Relaxed structures from a DFT study of Ru substituting for Al at the coincidence interface of RuAl(110) with Ta-terminated WC-type TaN(0001)

They can include metastable forms and reference structures, such as a clean host or a free molecule. Learned potentials proposed many of the starting structures, and made any amorphous part.

A periodic cell (Al71N60Ru73Ta80, net moment 2.3 μB), relaxed in r2SCAN with the first 64 atoms held:
284
Lattice="5.9655 8.4365 0 -11.931 8.4365 0 0.6049 -0.4314 24.0188" pbc="T T T"
Ru -0.198 3.877 0.05
Ru 2.674 3.873 0.046
Ru -9.371 7.977 0.029
Ru 2.785 8.096 0.05
Ru 5.657 8.091 0.046
Ru -6.388 12.195 0.029
Ru -3.021 3.96 0.136
Ru -6.536 7.944 0.085
Ru -0.039 8.178 0.136
Ru -3.553 12.163 0.085
Al -7.869 5.762 0.229
Al -4.887 9.981 0.229
Al 1.196 1.733 0.281
Al -4.742 5.963 0.293
Al 4.179 5.951 0.281
Al -1.648 6.105 0.28
Al -1.759 10.181 0.293
Al 1.334 10.323 0.28
Al -1.744 1.773 0.514
Al 1.239 5.992 0.514
Al -7.832 10.123 0.498
Al -4.849 14.341 0.498
N -7.121 5.087 20.329
N -4.138 9.305 20.329
N 0.288 2.91 20.411
N 2.993 4.179 20.408
N -2.124 4.574 20.388
N 0.577 5.854 20.417
N -4.454 6.329 20.361
N -9.497 6.762 20.38
N 3.271 7.128 20.411
N -1.829 7.568 20.38
N -6.803 8.029 20.374
N 5.976 8.397 20.408
N 0.858 8.792 20.388
N -9.223 9.69 20.395
N 3.56 10.072 20.417
N -1.472 10.547 20.361
N -6.514 10.981 20.38
N 1.154 11.786 20.38
N -3.82 12.247 20.374
N -6.24 13.908 20.395
Ta -5.48 4.962 21.841
Ta -7.744 6.663 21.811
Ta -5.074 7.925 21.828
Ta -2.498 9.18 21.841
Ta -4.761 10.881 21.811
Ta -2.091 12.143 21.828
Ta -0.699 1.495 21.908
Ta 2.005 2.802 21.868
Ta -3.192 3.158 21.86
Ta -0.463 4.375 21.855
Ta 2.284 5.713 21.908
Ta -2.798 6.119 21.855
Ta 4.987 7.02 21.868
Ta -0.21 7.376 21.86
Ta -10.173 8.265 21.854
Ta 2.52 8.593 21.855
Ta -7.499 9.578 21.879
Ta 0.185 10.337 21.855
Ta -7.19 12.484 21.854
Ta -4.517 13.796 21.879
Ru -2.602 7.623 24.012
Ru 0.381 11.841 24.012
Al -4.74 3.881 2.288
Ru -6.282 5.933 2.284
Ru -3.243 5.971 2.32
Al -10.756 8.017 2.335
Al -4.776 8.023 2.269
Al -1.757 8.099 2.286
Ru -6.264 10.116 2.332
Ru -3.295 10.151 2.273
Ru -0.26 10.191 2.319
Al -7.774 12.235 2.338
Al -1.793 12.243 2.268
Ru -3.28 14.337 2.336
Ru -0.251 1.737 2.402
Al -1.722 3.862 2.388
Al 1.208 3.876 2.355
Ru -0.289 5.988 2.385
Ru 2.737 5.953 2.412
Al -7.815 8.03 2.367
Al 1.262 8.08 2.389
Al 4.191 8.094 2.355
Ru -9.308 10.162 2.386
Ru 2.693 10.206 2.385
Al -4.833 12.248 2.36
Ru -6.326 14.377 2.391
Al -7.749 5.933 4.449
Al -4.773 5.941 4.434
Ru -6.25 8.045 4.42
Ru -3.269 8.044 4.408
Ru -9.265 8.051 4.443
Al -4.742 10.147 4.417
Al -1.788 10.157 4.431
Ru -6.273 12.251 4.437
Ru -3.266 12.258 4.409
Ru -0.291 12.267 4.411
Al -1.777 1.743 4.511
Al 1.166 1.735 4.51
Ru -3.273 3.848 4.451
Ru 2.684 3.829 4.463
Ru -0.293 3.86 4.477
Al 4.17 5.948 4.538
Al -1.783 5.957 4.501
Al 1.208 5.959 4.513
Ru -0.287 8.066 4.45
Ru 2.693 8.073 4.481
Ru 5.669 8.051 4.458
Al -7.753 10.148 4.451
Al 1.199 10.176 4.503
Al -4.769 14.366 4.462
Al -4.769 3.821 6.549
Al -7.755 8.038 6.492
Al -4.761 8.03 6.521
Al -1.788 8.042 6.549
Al -10.733 8.062 6.55
Ru -3.296 10.141 6.549
Al -7.742 12.292 6.541
Al -4.762 12.264 6.485
Al -1.791 12.254 6.529
Ru -0.292 1.744 6.615
Al -1.787 3.844 6.603
Al 1.186 3.853 6.561
Ru -6.266 5.927 6.561
Ru -3.283 5.929 6.585
Ru -0.292 5.958 6.623
Ru 2.678 5.96 6.627
Al 1.191 8.066 6.603
Al 4.182 8.064 6.569
Ru -9.225 10.178 6.577
Ru -6.255 10.15 6.556
Ru -0.307 10.152 6.585
Ru 2.696 10.172 6.624
Ru -6.238 14.385 6.585
Ru -3.278 14.373 6.569
Al -4.82 5.883 8.648
Ru -9.198 8.043 8.635
Ru -6.306 8.022 8.622
Al -1.863 10.132 8.643
Ru -6.209 12.272 8.624
Ru -3.348 12.256 8.628
Al 1.26 1.742 8.664
Ru -3.298 3.817 8.743
Ru -0.257 3.869 8.725
Ru 2.685 3.881 8.659
Al -7.766 5.891 8.674
Al -1.797 5.91 8.746
Al 4.244 5.969 8.663
Ru -3.287 7.993 8.67
Ru -0.33 8.053 8.744
Ru 2.717 8.088 8.724
Ru 5.68 8.084 8.673
Al -4.78 10.111 8.677
Al 1.182 10.131 8.747
Ru -7.726 10.172 8.659
Ru -0.305 12.212 8.67
Al -4.754 14.406 8.692
Al -1.759 1.767 8.76
Al 1.201 6.009 8.767
Al -4.835 7.993 10.52
Al -10.706 8.077 10.542
Al -1.868 12.224 10.512
Al -7.721 12.296 10.534
Al -1.76 3.851 10.742
Al -7.741 8.047 10.741
Al 1.214 8.078 10.744
Al -4.763 12.27 10.748
Al -4.892 3.644 10.787
Al 1.324 3.993 10.771
Al -1.911 7.865 10.789
Al 4.309 8.207 10.767
Ru -0.037 1.844 10.918
Ru -3.549 5.825 10.934
Ru 2.933 6.064 10.909
Ru -0.582 10.052 10.933
Ru -6.386 5.853 10.986
Ru -0.235 5.944 11.045
Ru -3.415 10.076 10.996
Ru -9.162 10.171 10.98
Ru -6.274 10.177 10.981
Ru 2.756 10.162 11.042
Ru -6.171 14.399 10.991
Ru -3.287 14.409 10.977
Ta -2.123 12.115 13.149
Ta -0.803 1.473 13.212
Ta 1.931 2.698 13.213
Ta -3.091 3.264 13.21
Ta -0.41 4.426 13.207
Ta -5.354 4.972 13.222
Ta 2.183 5.689 13.213
Ta -2.684 6.226 13.211
Ta -7.785 6.587 13.182
Ta 4.906 6.914 13.21
Ta -0.109 7.484 13.211
Ta -5.106 7.899 13.151
Ta -10.244 8.258 13.156
Ta 2.57 8.644 13.207
Ta -2.371 9.191 13.224
Ta -7.538 9.56 13.18
Ta 0.299 10.442 13.208
Ta -4.8 10.808 13.192
Ta -7.258 12.474 13.153
Ta -4.559 13.781 13.176
N -7.106 5.081 14.648
N -6.833 8.015 14.64
N -9.255 9.67 14.648
N -6.548 10.941 14.64
N -3.85 12.234 14.64
N -6.272 13.887 14.648
N -3.566 15.158 14.639
N 0.262 2.884 14.681
N -4.734 3.391 14.71
N 2.966 4.173 14.654
N -2.068 4.63 14.692
N 0.557 5.87 14.684
N -4.414 6.341 14.656
N 3.244 7.102 14.68
N -1.751 7.61 14.711
N 5.948 8.39 14.652
N 0.915 8.848 14.692
N -4.124 9.301 14.651
N 3.539 10.089 14.684
N -1.43 10.559 14.656
Ta -0.705 1.503 16.099
Ta 1.981 2.777 16.089
Ta -3.07 3.217 16.102
Ta -0.399 4.462 16.101
Ta -5.443 4.927 16.087
Ta 2.277 5.721 16.1
Ta -2.76 6.184 16.095
Ta -7.835 6.61 16.065
Ta 4.964 6.995 16.088
Ta -0.087 7.435 16.102
Ta -5.143 7.882 16.056
Ta -10.242 8.266 16.064
Ta 2.584 8.68 16.101
Ta -2.46 9.145 16.088
Ta -7.547 9.547 16.071
Ta 0.223 10.402 16.094
Ta -4.852 10.829 16.068
Ta -2.16 12.101 16.056
Ta -7.259 12.485 16.064
Ta -4.564 13.766 16.07
N 0.295 2.911 17.542
N 2.986 4.186 17.534
N -2.083 4.613 17.538
N -7.141 5.062 17.504
N 0.597 5.868 17.544
N -4.456 6.33 17.516
N -9.534 6.739 17.511
N 3.277 7.129 17.542
N -1.779 7.58 17.532
N -6.838 8.018 17.506
N 5.969 8.404 17.533
N 0.9 8.832 17.538
N -4.158 9.28 17.505
N -9.236 9.678 17.522
N 3.58 10.086 17.544
N -1.473 10.549 17.515
N -6.552 10.957 17.512
N 1.204 11.798 17.532
N -3.855 12.237 17.506
N -6.253 13.896 17.522
Ta -7.831 6.617 18.94
Ta -5.144 7.881 18.943
Ta -4.848 10.835 18.941
Ta -2.162 12.1 18.943
Ta -0.701 1.506 18.996
Ta 1.992 2.782 18.976
Ta -3.088 3.195 18.978
Ta -0.405 4.46 18.983
Ta -5.451 4.919 18.954
Ta 2.282 5.724 18.997
Ta -2.779 6.163 18.967
Ta 4.975 7 18.976
Ta -0.105 7.413 18.978
Ta -10.228 8.284 18.965
Ta 2.578 8.678 18.983
Ta -2.468 9.138 18.954
Ta -7.534 9.562 18.968
Ta 0.203 10.381 18.967
Ta -7.246 12.502 18.965
Ta -4.551 13.781 18.968

A slab (Al71N60Ru73Ta80), relaxed in r2SCAN with the first 64 atoms held:
284
Lattice="5.9655 8.4365 0 -11.931 8.4365 0 0 0 34.61" pbc="T T F"
N -7.121 5.087 13.635
N -4.138 9.305 13.635
N 0.288 2.91 13.717
N -2.124 4.574 13.695
N 0.577 5.854 13.723
N -4.454 6.329 13.667
N -9.497 6.762 13.686
N 3.271 7.128 13.717
N -1.829 7.568 13.686
N -6.803 8.029 13.68
N 0.858 8.792 13.695
N -9.223 9.69 13.701
N 3.56 10.072 13.723
N -1.472 10.547 13.667
N -6.514 10.981 13.686
N 1.154 11.786 13.686
N -3.82 12.247 13.68
N -8.938 12.615 13.714
N -6.24 13.908 13.701
N -5.955 16.833 13.714
Ta -5.48 4.962 15.148
Ta -7.744 6.663 15.117
Ta -5.074 7.925 15.134
Ta -2.498 9.18 15.148
Ta -4.761 10.881 15.117
Ta -2.091 12.143 15.134
Ta -0.699 1.495 15.214
Ta -3.192 3.158 15.166
Ta -0.463 4.375 15.161
Ta 2.284 5.713 15.214
Ta -2.798 6.119 15.161
Ta -0.21 7.376 15.166
Ta -10.173 8.265 15.16
Ta 2.52 8.593 15.161
Ta -7.499 9.578 15.185
Ta 0.185 10.337 15.161
Ta -9.926 11.238 15.174
Ta -7.19 12.484 15.16
Ta -4.517 13.796 15.185
Ta -6.944 15.456 15.174
Ru -2.602 7.623 17.318
Ru 0.381 11.841 17.318
Ru 0.407 3.446 17.375
Ru -8.766 7.546 17.354
Ru -5.931 7.513 17.41
Ru 3.39 7.664 17.375
Ru -2.948 11.731 17.41
Ru -5.783 11.764 17.354
Ru -8.652 11.877 17.371
Ru -5.669 16.095 17.371
Ru -2.416 3.528 17.461
Ru 0.566 7.746 17.461
Al -7.264 5.331 17.554
Al -4.137 5.532 17.618
Al -1.043 5.674 17.604
Al -4.282 9.549 17.554
Al -10.13 9.738 17.606
Al -1.155 9.75 17.618
Al 1.939 9.892 17.604
Al -7.148 13.956 17.606
Al -1.139 1.342 17.839
Al 1.844 5.56 17.839
Al -7.227 9.692 17.823
Al -4.244 13.91 17.823
Ru -6.887 7.963 4.674
Ta -0.679 1.525 6.52
Ta 1.978 2.808 6.523
Ta -3.075 3.219 6.512
Ta -0.387 4.478 6.516
Ta -5.467 4.914 6.491
Ta 2.295 5.751 6.522
Ta -2.755 6.153 6.511
Ta -7.856 6.581 6.482
Ta -0.083 7.432 6.514
Ta -5.169 7.851 6.476
Ta -10.22 8.276 6.504
Ta 2.6 8.702 6.517
Ta -2.458 9.119 6.504
Ta -7.553 9.537 6.486
Ta 0.214 10.391 6.507
Ta -4.881 10.789 6.5
Ta -2.192 12.04 6.501
Ta -7.258 12.514 6.518
Ta -4.596 13.74 6.511
Ta -6.947 15.456 6.52
N 0.305 2.932 7.992
N -2.078 4.617 7.984
N 0.605 5.883 7.989
N -4.456 6.292 7.974
N 3.289 7.152 7.988
N -1.773 7.57 7.976
N -6.853 7.999 7.965
N 0.906 8.837 7.98
N -4.155 9.275 7.973
N -9.258 9.687 7.989
N 3.589 10.102 7.983
N -1.482 10.523 7.973
N -6.549 10.967 7.983
N 1.2 11.794 7.962
N -3.877 12.208 7.96
N -8.946 12.641 7.989
N -1.181 13.46 7.972
N -6.261 13.901 7.987
N -3.593 15.166 7.981
N -5.955 16.853 7.976
Ta -0.689 1.526 9.399
Ta -3.074 3.211 9.389
Ta -0.391 4.475 9.398
Ta -5.457 4.905 9.371
Ta 2.293 5.746 9.402
Ta -2.774 6.166 9.383
Ta -7.845 6.594 9.375
Ta -0.089 7.43 9.391
Ta -5.156 7.86 9.372
Ta -10.232 8.281 9.388
Ta 2.593 8.696 9.395
Ta -2.473 9.122 9.377
Ta -7.547 9.551 9.384
Ta 0.21 10.386 9.381
Ta -4.861 10.814 9.376
Ta -9.935 11.231 9.399
Ta -2.175 12.079 9.372
Ta -7.251 12.5 9.394
Ta -4.564 13.767 9.385
Ta -6.952 15.45 9.397
N 0.299 2.922 10.847
N -2.086 4.609 10.834
N -7.143 5.052 10.812
N 0.601 5.874 10.844
N -4.462 6.312 10.818
N 3.283 7.142 10.846
N -1.782 7.569 10.828
N -6.845 8.012 10.816
N 0.898 8.829 10.834
N -4.16 9.271 10.813
N -9.233 9.688 10.839
N 3.584 10.093 10.841
N -1.478 10.531 10.817
N -6.552 10.956 10.829
N 1.199 11.789 10.824
N -3.863 12.229 10.821
N -8.944 12.637 10.848
N -6.25 13.907 10.838
N -3.57 15.174 10.828
N -5.959 16.854 10.844
Ta -7.831 6.613 12.247
Ta -5.146 7.875 12.248
Ta -0.7 1.511 12.303
Ta -3.09 3.195 12.277
Ta -0.406 4.463 12.286
Ta -5.453 4.913 12.255
Ta 2.283 5.73 12.304
Ta -2.781 6.159 12.268
Ta -0.107 7.413 12.278
Ta -10.227 8.287 12.277
Ta 2.578 8.681 12.286
Ta -2.47 9.131 12.257
Ta -7.534 9.562 12.278
Ta 0.202 10.377 12.267
Ta -4.848 10.832 12.25
Ta -9.938 11.224 12.286
Ta -2.163 12.094 12.25
Ta -7.245 12.506 12.278
Ta -4.551 13.781 12.28
Ta -6.955 15.443 12.286
Al -4.136 3.451 19.608
Ru -5.679 5.508 19.602
Ru -2.638 5.546 19.633
Al -4.175 7.596 19.603
Al -1.155 7.669 19.613
Ru -2.695 9.725 19.603
Ru 0.341 9.763 19.639
Al -1.193 11.815 19.601
Ru 0.361 1.3 19.729
Al -1.111 3.432 19.713
Al 1.818 3.441 19.681
Ru 3.343 5.519 19.732
Ru 0.319 5.558 19.705
Al -10.143 7.586 19.677
Al -7.215 7.6 19.707
Al 1.87 7.65 19.716
Al 4.803 7.66 19.685
Ru -8.7 9.726 19.712
Ru -5.662 9.684 19.662
Ru 3.301 9.775 19.704
Al -7.163 11.804 19.673
Al -4.229 11.817 19.698
Ru -5.717 13.947 19.713
Ru -2.679 13.906 19.66
Al -4.153 5.521 21.725
Ru -2.668 7.629 21.746
Al -1.183 9.741 21.747
Ru 0.318 11.85 21.738
Al -1.166 1.312 21.815
Ru -2.67 3.418 21.77
Ru 0.324 3.426 21.805
Al -7.145 5.508 21.765
Al -1.185 5.528 21.803
Al 1.818 5.53 21.823
Ru -8.655 7.609 21.81
Ru -5.652 7.615 21.771
Ru 0.311 7.637 21.774
Ru 3.311 7.642 21.806
Al -10.135 9.733 21.849
Al -7.161 9.716 21.787
Al -4.143 9.725 21.757
Al 1.798 9.746 21.806
Ru -8.64 11.837 21.797
Ru -5.669 11.824 21.785
Ru -2.669 11.838 21.759
Al -4.175 13.935 21.783
Ru -5.649 16.058 21.807
Al -7.151 13.95 21.854
Ru -5.627 5.524 23.846
Ru 0.305 1.301 23.929
Al -4.164 3.403 23.867
Al -1.182 3.416 23.895
Al 1.803 3.41 23.912
Ru -2.682 5.517 23.894
Ru 0.309 5.527 23.919
Ru 3.292 5.519 23.939
Al -7.155 7.618 23.911
Al -4.166 7.627 23.896
Al -1.193 7.627 23.876
Al 1.804 7.634 23.894
Al 4.799 7.626 23.922
Ru -8.644 9.718 23.919
Ru -5.634 9.716 23.857
Ru -2.668 9.736 23.886
Ru 0.301 9.735 23.899
Ru 3.301 9.743 23.917
Al -7.143 11.843 23.892
Al -4.161 11.838 23.876
Al -1.176 11.845 23.855
Ru -5.645 13.954 23.915
Ru -2.684 13.957 23.884
Al -10.11 7.626 23.959
Al -7.088 5.458 25.844
Al -7.074 9.782 25.867
Al -1.176 1.306 26.041
Ru -2.686 3.412 25.989
Ru 0.303 3.433 26.008
Al -4.178 5.512 25.993
Al -1.199 5.527 26.021
Al 1.81 5.522 26.031
Ru -2.693 7.622 25.983
Ru 0.302 7.628 25.983
Ru 3.304 7.632 25.998
Al -4.164 9.734 25.987
Al -1.202 9.721 26.006
Al 1.806 9.725 26.009
Al -10.173 9.764 26.008
Ru -8.628 11.835 25.999
Ru -5.642 11.848 25.989
Ru 0.313 11.819 25.968
Ru -2.675 11.851 25.98
Al -4.197 13.938 25.983
Al -7.133 13.964 26.035
Ru -5.629 16.068 26.034
Ru -5.703 7.618 26.054
Ru -8.579 7.621 26.288
Ru -8.45 9.564 27.917
Ru -2.513 14.113 27.904
Ru -5.828 5.548 28.018
Ru -5.781 9.716 28.03
Al -1.198 11.778 28.031
Ru 0.307 1.332 28.141
Al -1.212 3.43 28.085
Al 1.864 3.352 28.074
Al -4.227 3.455 28.069
Ru -2.714 5.53 28.1
Ru 0.327 5.494 28.104
Ru 3.296 5.519 28.125
Al -4.186 7.618 28.079
Al -1.182 7.601 28.072
Al 1.799 7.624 28.066
Al 4.771 7.646 28.097
Ru -2.706 9.708 28.097
Ru 0.306 9.724 28.092
Ru 3.268 9.762 28.111
Al -4.151 11.848 28.059
Al -7.139 11.893 28.05
Ru -5.632 13.949 28.129
Al -10.263 7.65 28.245

A slab (Al71N60Ru73Ta80), relaxed in r2SCAN with the first 64 atoms held:
284
Lattice="5.9655 8.4365 0 -11.931 8.4365 0 0 0 34.61" pbc="T T F"
N -7.121 5.087 13.635
N -4.138 9.305 13.635
N 0.288 2.91 13.717
N -2.124 4.574 13.695
N 0.577 5.854 13.723
N -4.454 6.329 13.667
N -9.497 6.762 13.686
N 3.271 7.128 13.717
N -1.829 7.568 13.686
N -6.803 8.029 13.68
N 0.858 8.792 13.695
N -9.223 9.69 13.701
N 3.56 10.072 13.723
N -1.472 10.547 13.667
N -6.514 10.981 13.686
N 1.154 11.786 13.686
N -3.82 12.247 13.68
N -8.938 12.615 13.714
N -6.24 13.908 13.701
N -5.955 16.833 13.714
Ta -5.48 4.962 15.148
Ta -7.744 6.663 15.117
Ta -5.074 7.925 15.134
Ta -2.498 9.18 15.148
Ta -4.761 10.881 15.117
Ta -2.091 12.143 15.134
Ta -0.699 1.495 15.214
Ta -3.192 3.158 15.166
Ta -0.463 4.375 15.161
Ta 2.284 5.713 15.214
Ta -2.798 6.119 15.161
Ta -0.21 7.376 15.166
Ta -10.173 8.265 15.16
Ta 2.52 8.593 15.161
Ta -7.499 9.578 15.185
Ta 0.185 10.337 15.161
Ta -9.926 11.238 15.174
Ta -7.19 12.484 15.16
Ta -4.517 13.796 15.185
Ta -6.944 15.456 15.174
Ru -2.602 7.623 17.318
Ru 0.381 11.841 17.318
Ru 0.407 3.446 17.375
Ru -8.766 7.546 17.354
Ru -5.931 7.513 17.41
Ru 3.39 7.664 17.375
Ru -2.948 11.731 17.41
Ru -5.783 11.764 17.354
Ru -8.652 11.877 17.371
Ru -5.669 16.095 17.371
Ru -2.416 3.528 17.461
Ru 0.566 7.746 17.461
Al -7.264 5.331 17.554
Al -4.137 5.532 17.618
Al -1.043 5.674 17.604
Al -4.282 9.549 17.554
Al -10.13 9.738 17.606
Al -1.155 9.75 17.618
Al 1.939 9.892 17.604
Al -7.148 13.956 17.606
Al -1.139 1.342 17.839
Al 1.844 5.56 17.839
Al -7.227 9.692 17.823
Al -4.244 13.91 17.823
Ta -0.691 1.522 6.522
Ta -3.074 3.207 6.514
Ta -0.391 4.473 6.52
Ta -5.459 4.899 6.502
Ta 2.291 5.741 6.522
Ta -2.775 6.161 6.507
Ta -7.848 6.593 6.503
Ta -0.091 7.425 6.514
Ta -5.162 7.855 6.5
Ta -10.237 8.279 6.515
Ta 2.591 8.691 6.52
Ta -2.476 9.117 6.502
Ta -7.552 9.546 6.509
Ta 0.208 10.379 6.507
Ta -4.866 10.811 6.503
Ta -9.939 11.228 6.521
Ta -2.179 12.074 6.5
Ta -7.254 12.497 6.515
Ta -4.569 13.764 6.509
Ta -6.956 15.446 6.52
N 0.303 2.928 7.991
N -2.081 4.614 7.983
N 0.602 5.879 7.989
N -4.464 6.308 7.97
N 3.286 7.146 7.991
N -1.781 7.57 7.975
N -6.851 8.002 7.971
N 0.902 8.832 7.983
N -4.166 9.265 7.968
N -9.24 9.685 7.984
N 3.585 10.097 7.989
N -1.481 10.527 7.97
N -6.555 10.953 7.977
N 1.202 11.788 7.976
N -3.868 12.22 7.971
N -8.944 12.634 7.989
N -1.183 13.483 7.968
N -6.258 13.903 7.984
N -3.572 15.171 7.977
N -5.961 16.852 7.989
Ta -0.691 1.524 9.401
Ta -3.075 3.209 9.39
Ta -0.392 4.474 9.397
Ta -5.456 4.905 9.374
Ta 2.292 5.742 9.401
Ta -2.774 6.166 9.381
Ta -7.841 6.6 9.374
Ta -0.092 7.428 9.39
Ta -5.157 7.863 9.372
Ta -10.232 8.282 9.391
Ta 2.591 8.692 9.397
Ta -2.473 9.124 9.374
Ta -7.545 9.551 9.384
Ta 0.209 10.384 9.381
Ta -4.859 10.818 9.374
Ta -9.936 11.23 9.397
Ta -2.174 12.081 9.372
Ta -7.249 12.5 9.391
Ta -4.562 13.769 9.384
Ta -6.953 15.448 9.397
N 0.299 2.922 10.847
N -2.086 4.61 10.834
N -7.143 5.055 10.811
N 0.6 5.873 10.844
N -4.462 6.313 10.817
N 3.282 7.14 10.847
N -1.784 7.57 10.825
N -6.844 8.014 10.819
N 0.896 8.828 10.835
N -4.16 9.273 10.811
N -9.232 9.688 10.838
N 3.583 10.091 10.844
N -1.479 10.532 10.817
N -6.551 10.957 10.828
N 1.199 11.788 10.825
N -3.861 12.232 10.819
N -8.943 12.635 10.845
N -6.249 13.906 10.838
N -3.568 15.175 10.828
N -5.96 16.853 10.845
Ta -7.831 6.614 12.25
Ta -4.848 10.832 12.25
Ta -0.7 1.511 12.303
Ta -3.09 3.194 12.278
Ta -0.406 4.463 12.286
Ta -5.453 4.913 12.256
Ta 2.282 5.729 12.303
Ta -2.782 6.159 12.267
Ta -0.107 7.413 12.278
Ta -5.145 7.876 12.25
Ta -10.227 8.287 12.277
Ta 2.577 8.681 12.286
Ta -2.47 9.131 12.256
Ta -7.533 9.563 12.28
Ta 0.201 10.377 12.267
Ta -9.938 11.224 12.286
Ta -2.162 12.094 12.25
Ta -7.244 12.505 12.277
Ta -4.55 13.781 12.28
Ta -6.955 15.442 12.286
Al -4.138 3.448 19.611
Ru -5.681 5.503 19.605
Ru -2.641 5.542 19.636
Al -4.176 7.592 19.599
Al -1.151 7.667 19.606
Ru -2.697 9.722 19.605
Ru 0.342 9.761 19.636
Al -1.193 11.811 19.6
Ru 0.36 1.297 19.73
Al -1.114 3.428 19.716
Al 1.818 3.439 19.681
Ru 3.343 5.515 19.73
Ru 0.319 5.554 19.704
Al -10.144 7.583 19.671
Al -7.214 7.595 19.696
Al 1.869 7.646 19.718
Al 4.796 7.656 19.676
Ru -8.698 9.725 19.714
Ru -5.662 9.681 19.664
Ru 3.3 9.771 19.704
Al -7.161 11.801 19.672
Al -4.231 11.813 19.699
Ru -5.716 13.943 19.714
Ru -2.678 13.9 19.664
Al -4.165 5.518 21.741
Ru -2.659 7.624 21.73
Al -1.18 9.738 21.741
Ru 0.316 11.846 21.74
Al -1.169 1.31 21.816
Ru -2.674 3.415 21.773
Ru 0.326 3.419 21.805
Al -7.143 5.499 21.78
Al -1.183 5.521 21.8
Al 1.817 5.525 21.82
Ru -8.649 7.604 21.788
Ru -5.657 7.609 21.759
Ru 0.311 7.632 21.777
Ru 3.307 7.638 21.808
Al -7.153 9.714 21.798
Al -4.158 9.716 21.774
Al 1.796 9.742 21.804
Ru -8.638 11.832 21.796
Ru -5.668 11.82 21.788
Ru -2.672 11.829 21.76
Al -4.172 13.932 21.792
Ru -5.662 16.054 21.787
Al -10.132 9.727 21.852
Al -7.151 13.943 21.853
Al -4.136 7.622 23.834
Ru 0.306 1.302 23.929
Al -4.174 3.399 23.873
Al -1.182 3.409 23.892
Al 1.813 3.403 23.91
Ru -5.643 5.522 23.891
Ru -2.68 5.506 23.89
Ru 0.312 5.518 23.917
Ru 3.295 5.519 23.937
Al -10.152 7.616 23.876
Al -7.144 7.61 23.881
Al -1.195 7.615 23.882
Al 1.801 7.628 23.901
Al 4.801 7.623 23.919
Ru -8.636 9.709 23.929
Ru -5.651 9.706 23.903
Ru -2.659 9.73 23.881
Ru 0.296 9.726 23.897
Ru 3.296 9.735 23.917
Al -7.148 11.83 23.896
Al -4.162 11.829 23.878
Al -1.174 11.845 23.857
Ru -5.652 13.94 23.92
Ru -2.678 13.953 23.903
Al -1.166 1.288 26.032
Ru -2.675 3.391 25.986
Ru 0.307 3.416 25.999
Al -7.143 5.484 25.972
Al -4.164 5.484 25.988
Al -1.202 5.515 26.01
Al 1.802 5.52 26.033
Ru -8.623 7.619 26.034
Ru -5.659 7.61 26.017
Ru -2.719 7.61 25.985
Ru 0.295 7.617 25.989
Ru 3.303 7.627 26.002
Al -7.139 9.749 25.992
Al -4.156 9.734 25.978
Al -1.199 9.709 26.01
Al 1.795 9.719 26.013
Al -10.128 9.752 26.016
Ru -5.649 11.836 25.991
Ru -2.669 11.829 25.976
Ru 0.304 11.821 25.977
Ru -8.629 11.851 26.006
Al -4.16 13.936 25.999
Al -7.126 13.963 26.037
Ru -5.607 16.062 26.015
Ru 0.35 1.299 28.117
Al -4.174 3.363 28.07
Al -1.188 3.396 28.079
Al 1.804 3.433 28.087
Ru -5.68 5.501 28.072
Ru -2.717 5.497 28.096
Ru 0.288 5.516 28.105
Ru 3.306 5.524 28.12
Ru -7.133 7.62 28.061
Al -4.198 7.598 28.15
Al -1.213 7.611 28.076
Al 1.794 7.615 28.08
Al 4.81 7.622 28.095
Ru -8.604 9.733 28.092
Ru -5.661 9.714 28.078
Ru -2.722 9.708 28.093
Ru 0.292 9.709 28.1
Ru 3.299 9.719 28.105
Al -4.154 11.84 28.075
Al -1.195 11.802 28.059
Al -7.121 11.871 28.079
Ru -5.598 13.963 28.114
Ru -2.644 13.958 28.076
Al -10.083 7.636 28.169
